Relaxed structures: Cm ScAl3N4(010) [wurtzite (11-20)] on Pm-3m BaSnO3(110)

2 cells of ScAl3N4(010) on 5 of BaSnO3(110), with [001] along [1-10]; the film is strained by +4.3% and +1.9% in the plane and −1.8% along its normal. The learned potential PET-MAD placed the film on the substrate, for up to three pairs of terminations. DFT then relaxed up to 6 Å on each side of the interface, with the rest of the substrate held and the rest of the film rigid, and the same atoms of each slab alone.

The interface (72 Al, 35 Ba, 96 N, 105 O, 24 Sc and 35 Sn atoms), relaxed in r2SCAN+rVV10:
367
Lattice="0 5.8312 0 -20.6164 0 0 0 0 51.84" pbc="T T F"
O -18.554 4.471 6.621
O -14.431 4.471 6.621
O -10.307 4.471 6.621
O -6.184 4.471 6.621
O -2.061 4.471 6.621
Ba -16.492 5.684 7.63
Ba -12.369 5.684 7.63
Ba -8.245 5.684 7.63
Ba -4.122 5.684 7.63
Ba 0.001 5.684 7.63
O -16.492 2.621 7.773
O -12.369 2.621 7.773
O -8.245 2.621 7.773
O -4.122 2.621 7.773
O 0.001 2.621 7.773
Sn -18.553 2.974 7.871
Sn -14.43 2.974 7.871
Sn -10.307 2.974 7.871
Sn -6.183 2.974 7.871
Sn -2.06 2.974 7.871
O -18.554 1.304 9.069
O -14.431 1.304 9.069
O -10.308 1.304 9.069
O -6.185 1.304 9.069
O -2.061 1.304 9.069
O -18.558 4.23 9.442
O -14.435 4.23 9.442
O -10.312 4.23 9.442
O -6.188 4.23 9.442
O -2.065 4.23 9.442
O -16.494 0.017 10.701
O -12.37 0.017 10.701
O -8.247 0.017 10.701
O -4.124 0.017 10.701
O -0.001 0.017 10.701
Sn -18.555 5.826 10.705
Sn -14.432 5.826 10.705
Sn -10.309 5.826 10.705
Sn -6.185 5.826 10.705
Sn -2.062 5.826 10.705
Ba -16.496 2.889 10.751
Ba -12.372 2.889 10.751
Ba -8.249 2.889 10.751
Ba -4.126 2.889 10.751
Ba -0.003 2.889 10.751
O -18.555 1.458 12.174
O -14.431 1.458 12.174
O -10.308 1.458 12.174
O -6.185 1.458 12.174
O -2.062 1.458 12.174
O -18.555 4.373 12.174
O -14.431 4.373 12.174
O -10.308 4.373 12.174
O -6.185 4.373 12.174
O -2.062 4.373 12.174
Ba -16.493 0 13.631
Ba -12.37 0 13.631
Ba -8.246 0 13.631
Ba -4.123 0 13.631
Ba 0 0 13.631
Sn -18.555 2.916 13.631
O -16.493 2.916 13.631
Sn -14.431 2.916 13.631
O -12.37 2.916 13.631
Sn -10.308 2.916 13.631
O -8.246 2.916 13.631
Sn -6.185 2.916 13.631
O -4.123 2.916 13.631
Sn -2.062 2.916 13.631
O 0 2.916 13.631
O -18.555 1.458 15.089
O -14.431 1.458 15.089
O -10.308 1.458 15.089
O -6.185 1.458 15.089
O -2.062 1.458 15.089
O -18.555 4.373 15.089
O -14.431 4.373 15.089
O -10.308 4.373 15.089
O -6.185 4.373 15.089
O -2.062 4.373 15.089
Sn -18.555 0 16.547
O -16.493 0 16.547
Sn -14.431 0 16.547
O -12.37 0 16.547
Sn -10.308 0 16.547
O -8.246 0 16.547
Sn -6.185 0 16.547
O -4.123 0 16.547
Sn -2.062 0 16.547
O 0 0 16.547
Ba -16.493 2.916 16.547
Ba -12.37 2.916 16.547
Ba -8.246 2.916 16.547
Ba -4.123 2.916 16.547
Ba 0 2.916 16.547
O -18.555 1.458 18.005
O -14.431 1.458 18.005
O -10.308 1.458 18.005
O -6.185 1.458 18.005
O -2.062 1.458 18.005
O -18.555 4.373 18.005
O -14.431 4.373 18.005
O -10.308 4.373 18.005
O -6.185 4.373 18.005
O -2.062 4.373 18.005
Ba -16.493 0 19.463
Ba -12.37 0 19.463
Ba -8.246 0 19.463
Ba -4.123 0 19.463
Ba 0 0 19.463
Sn -18.555 2.916 19.463
O -16.493 2.916 19.463
Sn -14.431 2.916 19.463
O -12.37 2.916 19.463
Sn -10.308 2.916 19.463
O -8.246 2.916 19.463
Sn -6.185 2.916 19.463
O -4.123 2.916 19.463
Sn -2.062 2.916 19.463
O 0 2.916 19.463
O -18.555 1.458 20.92
O -14.431 1.458 20.92
O -10.308 1.458 20.92
O -6.185 1.458 20.92
O -2.062 1.458 20.92
O -18.555 4.373 20.92
O -14.431 4.373 20.92
O -10.308 4.373 20.92
O -6.185 4.373 20.92
O -2.062 4.373 20.92
Ba -8.203 2.93 22.246
Ba -4.168 2.929 22.288
O -8.26 5.823 22.333
O -4.124 5.786 22.325
O -20.601 0.04 22.425
O -12.379 0.02 22.379
Sn -10.302 0.003 22.36
Sn -6.191 0.042 22.359
Sn -2.088 0.005 22.354
Ba -20.598 2.875 22.372
Ba -16.475 2.858 22.4
Ba -12.386 2.866 22.36
O -16.478 0.017 22.486
Sn -18.546 5.775 22.455
Sn -14.406 5.772 22.47
O -6.137 1.601 23.655
O -10.478 4.312 23.702
O -1.913 4.307 23.687
O -18.517 4.12 23.775
O -14.428 4.115 23.798
O -10.28 1.385 23.898
O -2.191 1.414 23.902
O -6.234 4.576 23.916
O -18.612 1.325 24.128
O -14.313 1.308 24.137
O -8.153 2.845 24.807
O -4.256 3.099 24.907
Ba -8.064 0.222 25.222
Ba -4.26 0.16 25.201
Sn -10.057 3.018 25.153
Sn -2.323 3.053 25.204
Ba -0.201 5.709 25.23
Sn -6.236 3.048 25.285
Ba -12.096 5.688 25.421
Sn -18.62 2.825 25.546
Sn -14.257 2.829 25.543
Ba -16.461 5.599 25.465
O -12.035 2.601 25.644
O -0.338 2.621 25.567
O -16.452 2.453 25.914
O -18.891 4.691 26.332
O -9.659 4.553 26.413
O -14.171 4.686 26.405
O -2.479 4.674 26.412
O -6.091 1.374 26.454
N -6.583 3.974 27.3
Sc -0.452 2.263 27.675
N -18.968 2.365 27.692
N -14.245 2.365 27.74
Sc -11.276 2.425 27.702
N -9.204 2.237 27.826
Al -16.164 2.627 27.839
Al -8.567 3.984 27.768
Al -5.637 2.321 27.884
N -3.719 2.421 27.886
N -16.721 4.347 27.879
Al -18.546 4.271 28.021
Al -2.829 4.085 28.08
Al -13.64 4.235 28.063
N -11.827 4.238 28.137
N -1.025 3.868 28.515
Sc -5.849 5.213 29.003
N -1.237 1.08 29.179
N -11.726 1.192 29.26
Al -13.595 1.332 29.335
Al -8.373 1.319 29.261
Al -3.13 1.283 29.28
Al -18.558 1.444 29.346
N -6.395 1.407 29.335
N -16.681 1.619 29.331
N -8.939 5.221 29.256
N -3.732 5.259 29.287
Al -10.982 5.286 29.363
N -19.155 5.382 29.432
Sc -16.187 5.413 29.411
N -14.135 5.339 29.48
Al -0.503 5.268 29.541
Sc -0.742 2.478 30.716
N -6.419 4.171 30.702
Sc -10.991 2.408 30.789
Al -8.342 4.255 30.84
N -19.214 2.446 30.857
N -8.871 2.358 30.855
Al -5.737 2.386 30.862
N -3.711 2.404 30.87
Al -16.056 2.488 30.922
N -14.066 2.461 30.885
Al -3.146 4.381 30.949
N -16.771 4.217 30.977
Al -18.645 4.321 30.994
Al -13.423 4.393 30.975
N -11.505 4.444 30.997
N -1.236 4.486 31.097
N -11.569 1.324 32.435
N -1.272 1.36 32.418
Al -8.275 1.472 32.448
Sc -5.853 5.324 32.369
N -8.856 5.351 32.426
Al -13.476 1.429 32.469
Al -3.18 1.423 32.466
Al -18.61 1.491 32.457
N -16.679 1.563 32.461
N -6.346 1.551 32.461
N -19.213 5.402 32.497
Sc -16.099 5.372 32.494
N -14.002 5.373 32.507
Al -10.871 5.379 32.481
N -3.751 5.358 32.478
Al -0.589 5.428 32.534
N -19.145 2.445 34.033
Sc -10.947 2.443 34.033
N -8.837 2.445 34.033
Sc -0.638 2.443 34.033
Al -16.057 2.48 34.033
N -14.053 2.476 34.032
Al -5.749 2.48 34.033
N -3.745 2.476 34.032
N -16.76 4.238 34.034
N -6.452 4.238 34.034
Al -18.652 4.353 34.032
Al -13.42 4.406 34.033
Al -8.344 4.353 34.032
Al -3.112 4.406 34.033
N -11.49 4.477 34.034
N -1.181 4.477 34.034
N -11.606 1.322 35.606
N -1.298 1.322 35.606
Al -13.498 1.438 35.605
Al -3.189 1.438 35.605
Al -18.575 1.491 35.605
Al -8.266 1.491 35.605
N -16.644 1.561 35.606
N -6.336 1.561 35.606
N -19.207 5.391 35.604
Sc -16.101 5.358 35.606
N -13.991 5.36 35.605
Al -10.903 5.395 35.606
N -8.899 5.391 35.604
Sc -5.792 5.358 35.606
N -3.683 5.36 35.605
Al -0.595 5.395 35.606
N -19.145 2.445 37.178
Sc -10.947 2.443 37.178
N -8.837 2.445 37.178
Sc -0.638 2.443 37.178
Al -16.057 2.48 37.178
N -14.053 2.476 37.176
Al -5.749 2.48 37.178
N -3.745 2.476 37.176
N -16.76 4.238 37.178
N -6.452 4.238 37.178
Al -18.652 4.353 37.177
Al -13.42 4.406 37.178
Al -8.344 4.353 37.177
Al -3.112 4.406 37.178
N -11.49 4.477 37.178
N -1.181 4.477 37.178
Al -13.498 1.438 38.749
Al -3.189 1.438 38.749
Al -18.575 1.491 38.75
Al -8.266 1.491 38.75
N -19.207 5.391 38.749
N -8.899 5.391 38.749
N -11.606 1.322 38.751
N -1.298 1.322 38.751
N -16.644 1.561 38.751
N -6.336 1.561 38.751
Sc -16.101 5.358 38.75
N -13.991 5.36 38.75
Al -10.903 5.395 38.75
Sc -5.792 5.358 38.75
N -3.683 5.36 38.75
Al -0.595 5.395 38.75
N -19.145 2.445 40.322
Sc -10.947 2.443 40.323
N -8.837 2.445 40.322
Sc -0.638 2.443 40.323
Al -16.057 2.48 40.323
N -14.053 2.476 40.321
Al -5.749 2.48 40.323
N -3.745 2.476 40.321
N -16.76 4.238 40.323
N -6.452 4.238 40.323
Al -18.652 4.353 40.321
Al -13.42 4.406 40.322
Al -8.344 4.353 40.321
Al -3.112 4.406 40.322
N -11.49 4.477 40.323
N -1.181 4.477 40.323
Al -13.501 1.419 41.843
Al -3.193 1.419 41.843
Al -18.585 1.473 41.83
Al -8.277 1.473 41.83
N -11.596 1.33 41.94
N -1.287 1.33 41.94
N -16.66 1.549 41.868
N -6.352 1.549 41.868
N -14.011 5.348 41.852
N -3.703 5.348 41.852
N -19.211 5.372 41.871
Al -10.914 5.387 41.871
N -8.903 5.372 41.871
Al -0.606 5.387 41.871
Sc -16.115 5.334 41.964
Sc -5.807 5.334 41.964
N -19.197 2.442 43.418
N -8.889 2.442 43.418
Al -16.075 2.404 43.495
N -14.068 2.438 43.453
Al -5.767 2.404 43.495
N -3.76 2.438 43.453
Al -18.66 4.314 43.464
Al -8.351 4.314 43.464
Al -13.502 4.364 43.458
Al -3.194 4.364 43.458
N -11.568 4.477 43.461
N -1.26 4.477 43.461
Sc -11.001 2.451 43.6
Sc -0.693 2.451 43.6
N -16.77 4.18 43.586
N -6.461 4.18 43.586
Al -18.508 1.23 44.644
Al -8.2 1.23 44.644
Al -13.438 1.157 44.718
Al -3.13 1.157 44.718
N -19.313 5.436 44.846
N -14.219 5.37 44.837
N -9.005 5.436 44.846
N -3.911 5.37 44.837
Al -10.816 5.576 44.753
Al -0.508 5.576 44.753
N -16.733 1.361 44.902
N -6.425 1.361 44.902
N -11.681 1.278 45.107
N -1.373 1.278 45.107
Sc -16.157 5.296 45.223
Sc -5.849 5.296 45.223

The strained slab of Cm ScAl3N4(010) [wurtzite (11-20)] alone (72 Al, 96 N and 24 Sc atoms), relaxed in r2SCAN+rVV10:
192
Lattice="0 5.8312 0 -20.6164 0 0 0 0 30.72" pbc="T T F"
Sc -10.985 2.351 6.522
Sc -0.677 2.351 6.521
N -16.838 4.179 6.627
N -6.53 4.179 6.627
N -19.372 2.451 6.934
N -14.167 2.506 6.914
N -9.064 2.451 6.935
N -3.859 2.506 6.914
N -11.573 4.234 6.888
N -1.265 4.234 6.888
Al -15.974 2.643 6.991
Al -5.666 2.643 6.991
Al -18.592 4.069 7.045
Al -8.284 4.069 7.045
Al -13.351 4.12 7.134
Al -3.043 4.12 7.134
N -11.615 1.245 8.149
N -1.307 1.245 8.149
Sc -16.154 5.362 8.135
Sc -5.845 5.362 8.135
Al -18.65 1.44 8.31
Al -13.501 1.384 8.288
Al -8.342 1.44 8.31
Al -3.193 1.384 8.288
N -16.719 1.547 8.299
N -6.411 1.547 8.299
N -19.222 5.348 8.306
N -14.049 5.348 8.344
Al -10.915 5.314 8.263
N -8.914 5.348 8.306
N -3.741 5.347 8.344
Al -0.606 5.314 8.263
Sc -10.959 2.432 9.739
Sc -0.651 2.432 9.738
N -16.736 4.236 9.798
N -6.428 4.236 9.798
N -19.164 2.427 9.907
N -8.856 2.427 9.907
Al -16.052 2.461 9.884
N -14.041 2.456 9.891
Al -5.744 2.461 9.884
N -3.733 2.456 9.891
Al -18.646 4.321 9.91
Al -8.338 4.321 9.91
Al -13.429 4.399 9.941
Al -3.121 4.398 9.941
N -11.507 4.473 9.898
N -1.199 4.473 9.898
N -11.562 1.34 11.39
N -1.253 1.34 11.39
Al -13.468 1.443 11.444
Al -3.16 1.443 11.444
Al -18.577 1.488 11.448
Al -8.269 1.488 11.448
N -16.649 1.561 11.441
N -6.341 1.561 11.441
N -19.186 5.387 11.438
Sc -16.108 5.358 11.398
Al -10.883 5.394 11.431
N -8.878 5.387 11.438
Sc -5.799 5.358 11.398
Al -0.575 5.394 11.431
N -14.003 5.377 11.463
N -3.694 5.377 11.463
N -19.129 2.449 13.002
Sc -10.93 2.447 13.002
N -8.821 2.449 13.002
Sc -0.622 2.447 13.002
Al -16.041 2.484 13.002
N -14.036 2.48 13.001
Al -5.732 2.484 13.002
N -3.728 2.48 13.001
N -16.744 4.242 13.003
N -6.435 4.242 13.003
Al -18.635 4.357 13.001
Al -13.404 4.411 13.002
Al -8.327 4.357 13.001
Al -3.096 4.411 13.002
N -11.473 4.481 13.003
N -1.165 4.481 13.003
N -11.589 1.327 14.575
N -1.281 1.327 14.575
Al -13.481 1.442 14.574
Al -3.173 1.442 14.574
Al -18.558 1.495 14.574
Al -8.25 1.495 14.574
N -16.627 1.565 14.575
N -6.319 1.565 14.575
N -19.19 5.396 14.573
Sc -16.084 5.363 14.575
N -13.975 5.365 14.575
Al -10.886 5.4 14.575
N -8.882 5.396 14.573
Sc -5.776 5.363 14.575
N -3.666 5.365 14.575
Al -0.578 5.4 14.575
N -19.129 2.449 16.147
Sc -10.93 2.447 16.147
N -8.821 2.449 16.147
Sc -0.622 2.447 16.147
Al -16.041 2.484 16.147
N -14.036 2.48 16.145
Al -5.732 2.484 16.147
N -3.728 2.48 16.145
N -16.744 4.242 16.147
N -6.435 4.242 16.147
Al -18.635 4.357 16.146
Al -13.404 4.411 16.146
Al -8.327 4.357 16.146
Al -3.096 4.411 16.146
N -11.473 4.481 16.147
N -1.165 4.481 16.147
N -11.589 1.327 17.72
N -1.281 1.327 17.72
Al -13.481 1.442 17.718
Al -3.173 1.442 17.718
Al -18.558 1.495 17.719
Al -8.25 1.495 17.719
N -16.627 1.565 17.72
N -6.319 1.565 17.72
N -19.19 5.396 17.718
Sc -16.084 5.363 17.719
N -13.975 5.365 17.719
Al -10.886 5.4 17.719
N -8.882 5.396 17.718
Sc -5.776 5.363 17.719
N -3.666 5.365 17.719
Al -0.578 5.4 17.719
N -19.129 2.449 19.291
Sc -10.93 2.447 19.292
N -8.821 2.449 19.291
Sc -0.622 2.447 19.292
Al -16.041 2.484 19.292
N -14.036 2.48 19.29
Al -5.732 2.484 19.292
N -3.728 2.48 19.29
N -16.744 4.242 19.292
N -6.435 4.242 19.292
Al -18.635 4.357 19.29
Al -13.404 4.411 19.291
Al -8.327 4.357 19.29
Al -3.096 4.411 19.291
N -11.473 4.481 19.292
N -1.165 4.481 19.292
Al -13.484 1.423 20.812
Al -3.176 1.423 20.812
Al -18.569 1.477 20.799
Al -8.261 1.477 20.799
N -16.643 1.554 20.837
N -6.335 1.554 20.837
N -19.195 5.376 20.84
N -13.995 5.352 20.821
Al -10.897 5.391 20.84
N -8.887 5.376 20.84
N -3.687 5.352 20.821
Al -0.589 5.391 20.84
N -11.579 1.334 20.909
N -1.271 1.334 20.909
Sc -16.098 5.338 20.933
Sc -5.79 5.338 20.933
N -19.18 2.446 22.387
N -14.052 2.442 22.422
N -8.872 2.446 22.387
N -3.743 2.442 22.422
Al -18.643 4.318 22.433
Al -8.335 4.318 22.433
Al -13.485 4.368 22.427
Al -3.177 4.368 22.427
N -11.551 4.482 22.43
N -1.243 4.482 22.43
Al -16.059 2.408 22.464
Al -5.751 2.408 22.464
Sc -10.984 2.455 22.569
Sc -0.676 2.455 22.569
N -16.753 4.185 22.555
N -6.445 4.185 22.555
Al -18.491 1.235 23.613
Al -8.183 1.235 23.613
Al -13.421 1.161 23.686
Al -3.113 1.161 23.686
Al -10.8 5.581 23.722
Al -0.491 5.581 23.722
N -19.297 5.44 23.815
N -14.202 5.374 23.806
N -8.989 5.44 23.815
N -3.894 5.374 23.806
N -16.716 1.365 23.871
N -6.408 1.365 23.871
N -11.665 1.283 24.076
N -1.357 1.283 24.076
Sc -16.14 5.301 24.192
Sc -5.832 5.301 24.192
